Relaxed point defects in Ag2GaAlO4 (Pc)

Each is one defect in a periodic cell, named by the atoms that it adds and removes. Nearby atoms may have rearranged, and its site needn't be the most stable one. Unless it was free, the lattice is the bulk crystal's, which may come from another functional.

One O vacancy (Ag16Al8Ga8O31), relaxed in HSE06:
63
Lattice="-5.4464 5.5287 7.0459 0 11.0574 0 -0.0294 -11.0574 -14.1169" pbc="T T T"
Ag -0.058 -7.271 -12.385
Ag -0.084 -1.708 -12.349
O -1.089 -4.012 -12.033
O -1.077 1.591 -11.946
Ga -0.046 -4.484 -10.6
Ga -0.131 1.081 -10.436
O -0.427 -6.267 -10.2
O -0.415 -0.751 -10.247
O -0.435 -3.422 -9.137
Ag -2.263 1.976 -9.015
Ag -2.81 -3.792 -8.798
Al -0.039 -1.727 -8.817
Al -0.043 3.948 -8.725
O -3.791 -1.555 -8.478
O -3.763 3.908 -8.457
Ag -0.039 1.265 -7.596
O -0.949 -1.128 -7.433
O -0.996 4.427 -7.362
Ga -2.756 -0.977 -7.07
Ag -0.07 -4.35 -6.974
Ag -5.443 1.103 -7.028
Ga -2.813 4.517 -7.004
O -3.136 0.795 -6.76
O -3.211 -4.778 -6.648
O -3.143 -2.064 -5.615
O -3.143 3.432 -5.559
Ag -0.098 -1.67 -5.309
Al -2.736 1.724 -5.311
Ag -0.076 3.783 -5.251
Al -2.813 -3.764 -5.247
O -1.007 1.55 -5.015
O -1.087 7.113 -4.903
O -3.691 1.174 -3.922
O -3.788 6.823 -3.843
Ag -2.748 -1.057 -3.499
Ga -0.045 1.064 -3.532
Ag -2.785 4.525 -3.498
Ga -0.036 6.614 -3.472
O -0.4 -0.708 -3.132
O -0.42 4.839 -3.143
O -0.446 2.145 -2.079
O -0.481 7.675 -2.032
Ag -2.794 1.712 -1.776
Ag -2.79 7.253 -1.77
Al -0.045 3.837 -1.735
Al -0.024 9.351 -1.721
O -3.763 3.949 -1.434
O -3.777 9.517 -1.392
O -0.985 4.38 -0.345
O -0.953 9.913 -0.33
Ga -2.788 4.514 0.018
Ag -0.084 1.152 0.059
Ga -2.749 10.044 0.055
O -3.164 0.745 0.418
O -3.27 6.269 0.37
O -3.165 3.442 1.472
O -3.149 8.947 1.477
Al -2.773 1.755 1.82
Al -2.787 7.242 1.775
O -3.678 6.725 3.203
O -3.676 12.324 3.255
Ag -2.773 4.497 3.564
Ag -2.773 10.021 3.57
